Relaxed structures: Mo(110) on PbWO4(101) (scheelite structure)

The metal film is strained to fit the substrate, and the learned potential PET-MAD placed it. DFT then relaxed the substrate's upper half and the film's two nearest planes, with the rest of the film rigid.

The interface (40 Mo, 32 O, 8 Pb and 8 W atoms), relaxed in r2SCAN+rVV10:
88
Lattice="2.0925 5.0349 0 -12.1148 5.0349 0 0 0 28.7174" pbc="T T F"
O -6.89 3.898 5.5
O 0.214 3.898 5.5
Pb -4.394 4.64 5.634
Pb -9.405 9.675 5.634
O -2.516 3.131 6.036
O -7.527 8.166 6.036
O -9.449 5.927 6.412
O -2.346 5.927 6.412
W -0.858 3.158 6.676
W -5.869 8.193 6.676
O -0.282 1.444 6.915
O -5.293 6.479 6.915
O -4.953 3.486 7.589
O -9.964 8.52 7.589
W -9.384 6.827 7.921
W -2.28 6.827 7.921
O -7.85 4.036 8.241
O -0.746 4.036 8.241
O -2.745 1.899 8.644
O -7.756 6.934 8.644
O -10.404 5.908 9.067
O -3.301 5.908 9.067
Pb -0.826 0.343 9.182
Pb -5.837 5.378 9.182
Pb -2.223 3.866 10.357
Pb -9.34 3.941 10.458
O -4.821 3.364 10.584
O -9.771 8.476 10.627
O -0.277 2.314 10.705
O -5.368 7.186 10.998
O -0.272 5.047 11.4
O -7.29 5.085 11.661
W -3.728 7.399 11.68
W -10.875 7.521 11.663
O -10.016 5.975 11.935
O -3.031 5.773 12.008
O -2.742 2.522 12.628
O -7.613 7.764 12.728
W -2.079 0.903 12.921
O -0.344 1.204 13.127
W -7.309 6.058 13.141
O 1.184 3.456 13.175
O -5.913 3.166 13.255
Pb -3.852 4.39 13.932
Pb -8.866 9.565 13.965
O -5.775 5.963 14.111
O -8.567 5.5 14.305
O -0.712 5.28 14.476
Mo -5.727 5.954 16.344
Mo -2.131 0.947 16.375
Mo -8.578 5.929 16.397
Mo -6.775 3.406 16.511
Mo -1.191 3.362 16.477
Mo -10.433 8.411 16.55
Mo -3.972 3.407 16.599
Mo -11.476 5.936 16.573
Mo -2.919 5.949 16.565
Mo -7.562 8.41 16.564
Mo -0.259 2.142 18.616
Mo -3.051 2.169 18.639
Mo -10.53 4.682 18.604
Mo -7.68 4.686 18.58
Mo -4.886 4.685 18.633
Mo -1.986 4.69 18.602
Mo 0.793 4.665 18.607
Mo -9.514 7.196 18.63
Mo -6.678 7.183 18.584
Mo -3.849 7.179 18.603
Mo -6.814 3.416 20.822
Mo -3.972 3.416 20.822
Mo -1.131 3.416 20.822
Mo -11.45 5.933 20.822
Mo -8.609 5.933 20.822
Mo -5.767 5.933 20.822
Mo -2.926 5.934 20.822
Mo -0.085 5.933 20.822
Mo -10.404 8.451 20.822
Mo -7.563 8.451 20.822
Mo -3.075 2.157 23.045
Mo -0.233 2.157 23.045
Mo -10.553 4.675 23.045
Mo -7.711 4.675 23.045
Mo -4.87 4.675 23.045
Mo -2.028 4.675 23.045
Mo 0.813 4.675 23.045
Mo -9.506 7.192 23.045
Mo -6.665 7.192 23.045
Mo -3.824 7.192 23.045

The substrate's slab alone (32 O, 8 Pb and 8 W atoms), relaxed in r2SCAN+rVV10:
48
Lattice="2.0925 5.0349 0 -12.1148 5.0349 0 0 0 28.7174" pbc="T T F"
O -6.89 3.898 5.5
O 0.214 3.898 5.5
Pb -4.394 4.64 5.634
Pb -9.405 9.675 5.634
O -2.516 3.131 6.036
O -7.527 8.166 6.036
O -9.449 5.927 6.412
O -2.346 5.927 6.412
W -0.858 3.158 6.676
W -5.869 8.193 6.676
O -0.282 1.444 6.915
O -5.293 6.479 6.915
O -4.953 3.486 7.589
O -9.964 8.52 7.589
W -9.384 6.827 7.921
W -2.28 6.827 7.921
O -7.85 4.036 8.241
O -0.746 4.036 8.241
O -2.745 1.899 8.644
O -7.756 6.934 8.644
O -10.404 5.908 9.067
O -3.301 5.908 9.067
Pb -0.826 0.343 9.182
Pb -5.837 5.378 9.182
Pb -9.306 3.912 10.389
Pb -2.202 3.912 10.389
O -4.782 3.238 10.479
O -9.793 8.273 10.479
O -0.352 2.3 10.931
O -5.363 7.335 10.931
O -7.333 5.199 11.332
O -0.23 5.199 11.332
W -10.826 7.417 11.645
W -3.722 7.417 11.645
O -10.252 5.724 11.99
O -3.148 5.724 11.99
O -2.772 2.765 12.655
O -7.783 7.8 12.655
W -2.192 1.058 12.89
W -7.203 6.093 12.89
O -5.71 3.324 13.133
O -10.721 8.359 13.133
O -0.526 1.087 13.52
O -5.537 6.121 13.52
Pb -10.817 4.576 13.933
Pb -3.713 4.576 13.933
O -8.264 5.353 14.068
O -1.161 5.353 14.068

The strained film alone (40 Mo atoms), relaxed in r2SCAN+rVV10:
40
Lattice="2.0925 5.0349 0 -12.1148 5.0349 0 0 0 28.7174" pbc="T T F"
Mo -6.722 3.306 16.517
Mo -3.88 3.306 16.517
Mo -1.039 3.306 16.517
Mo -11.359 5.824 16.517
Mo -8.517 5.824 16.517
Mo -5.676 5.824 16.517
Mo -2.834 5.824 16.517
Mo 0.007 5.824 16.517
Mo -10.312 8.341 16.517
Mo -7.471 8.341 16.517
Mo -2.983 2.047 18.606
Mo -0.141 2.047 18.606
Mo -10.461 4.564 18.606
Mo -7.619 4.564 18.606
Mo -4.778 4.564 18.606
Mo -1.936 4.564 18.606
Mo 0.905 4.564 18.606
Mo -9.414 7.082 18.606
Mo -6.573 7.082 18.606
Mo -3.732 7.082 18.606
Mo -6.721 3.307 20.806
Mo -3.879 3.307 20.806
Mo -1.038 3.307 20.806
Mo -11.358 5.824 20.806
Mo -8.516 5.824 20.806
Mo -5.675 5.824 20.806
Mo -2.833 5.824 20.806
Mo 0.008 5.824 20.806
Mo -10.311 8.341 20.806
Mo -7.47 8.341 20.806
Mo -2.982 2.048 23.029
Mo -0.14 2.048 23.029
Mo -10.46 4.565 23.029
Mo -7.618 4.565 23.029
Mo -4.777 4.565 23.029
Mo -1.936 4.565 23.029
Mo 0.906 4.565 23.029
Mo -9.414 7.083 23.029
Mo -6.572 7.083 23.029
Mo -3.731 7.083 23.029
